Relaxed structures from a DFT study of rutile TiO2 with 1 Zr for Ti in 8 formula units; (110) film clamped to the lattice of IrO2

They can include metastable forms, forms that only their symmetry keeps from distorting, and reference structures, such as a clean host or a free molecule. Many lattices were held, and may come from another functional. Learned potentials proposed many of the starting structures, and made any amorphous part.

A crystal, started in the rutile structure (Ti7ZrO16), relaxed in PBEsol while clamped as a (110) film:
{"group": "Imm2", "cell": {"a": 6.369, "b": 6.412, "c": 12.618}, "sites": [["O", "4c", 0.1858, 0.5, 0.8538], ["O", "4c", 0.1962, 0.5, 0.3515], ["O", "4c", 0.1967, 0.5, 0.1021], ["O", "4c", 0.1975, 0.5, 0.6051], ["O", "4d", 0, 0.1956, 0.9772], ["O", "4d", 0, 0.1968, 0.7292], ["O", "4d", 0, 0.2002, 0.2211], ["O", "4d", 0, 0.2025, 0.4877], ["Ti", "2a", 0, 0, 0.1107], ["Ti", "2a", 0, 0, 0.6184], ["Ti", "2a", 0, 0, 0.8658], ["Ti", "2b", 0, 0.5, 0.2412], ["Ti", "2b", 0, 0.5, 0.4964], ["Ti", "2b", 0, 0.5, 0.7408], ["Ti", "2b", 0, 0.5, 0.9935], ["Zr", "2a", 0, 0, 0.3634]]}

A crystal, started in the rutile structure (Ti7ZrO16), relaxed in PBEsol while clamped as a (110) film:
{"group": "Cm", "cell": {"a": 14.146, "b": 6.369, "c": 6.41, "beta": 116.88}, "sites": [["O", "2a", 0.0046, 0, 0.7045], ["O", "2a", 0.006, 0, 0.315], ["O", "2a", 0.2523, 0, 0.9511], ["O", "2a", 0.2539, 0, 0.5593], ["O", "2a", 0.2605, 0.5, 0.4623], ["O", "2a", 0.2625, 0.5, 0.0639], ["O", "2a", 0.4915, 0, 0.7888], ["O", "2a", 0.4977, 0, 0.1994], ["O", "4b", 0.1286, 0.1861, 0.133], ["O", "4b", 0.1308, 0.3041, 0.6376], ["O", "4b", 0.3773, 0.1974, 0.3765], ["O", "4b", 0.3803, 0.3034, 0.8842], ["Ti", "2a", 0.1171, 0, 0.6261], ["Ti", "2a", 0.2415, 0.5, 0.74], ["Ti", "2a", 0.2416, 0, 0.2445], ["Ti", "2a", 0.3645, 0, 0.8644], ["Ti", "2a", 0.3722, 0.5, 0.3765], ["Ti", "2a", 0.4862, 0, 0.4805], ["Ti", "2a", 0.489, 0.5, 0.997], ["Zr", "2a", 0.1194, 0.5, 0.1042]]}

A crystal, started in the rutile structure (16 O, 7 Ti and 1 Zr atoms), relaxed in r2SCAN+rVV10 while clamped as a (110) film:
24
Lattice="4.5219 4.5217 -0.0055 4.4997 -4.4997 -0.0006 -4.5104 -0.0114 -6.3183" pbc="T T T"
Ti -0.045 -0.106 -6.273
Ti -4.462 -0.046 -6.304
O 1.346 1.266 -6.307
Ti 2.254 -2.313 -4.859
O 0.88 -0.968 -4.871
O -0.89 0.802 -4.866
O 3.645 0.829 -4.909
O 0.911 3.564 -4.905
Ti 2.267 2.183 -4.758
O 1.344 -3.232 -3.435
O 3.155 -1.421 -3.395
O 1.392 1.307 -3.309
O 3.162 3.077 -3.282
Ti 4.487 -0.094 -3.184
Ti 0.031 -0.049 -3.174
O 5.424 -0.912 -1.751
O 3.692 -3.714 -1.725
Zr 2.151 -2.429 -1.652
O 0.865 -0.888 -1.722
O 3.672 0.841 -1.742
Ti 2.325 2.247 -1.64
O 1.403 1.323 -0.17
O 3.166 3.086 -0.167
O 3.152 -1.427 -0.072

A crystal, started in the rutile structure (16 O, 7 Ti and 1 Zr atoms), relaxed in LDA while clamped as a (110) film:
24
Lattice="4.4698 4.4754 -0.0059 4.4595 -4.4595 0.0005 -4.465 -0.0076 -6.2764" pbc="T T T"
Ti -4.437 -0.008 -6.27
Ti 0.03 -0.204 -6.236
O 1.316 1.248 -6.223
O 0.881 3.537 -4.88
Ti 2.307 -2.325 -4.848
O 0.875 -0.972 -4.802
O -0.873 0.777 -4.847
O 3.595 0.821 -4.849
Ti 2.248 2.214 -4.75
O 1.339 -3.226 -3.446
O 3.127 -1.437 -3.35
O 1.36 1.329 -3.271
O 3.106 3.077 -3.254
Ti 4.417 -0.097 -3.182
Ti 0.044 -0.023 -3.153
O 3.648 0.871 -1.761
O 3.654 -3.669 -1.688
Zr 2.045 -2.478 -1.658
O 0.868 -0.869 -1.711
O 5.376 -0.855 -1.696
Ti 2.311 2.219 -1.654
O 1.381 1.324 -0.176
O 3.129 3.061 -0.16
O 3.104 -1.437 -0.082
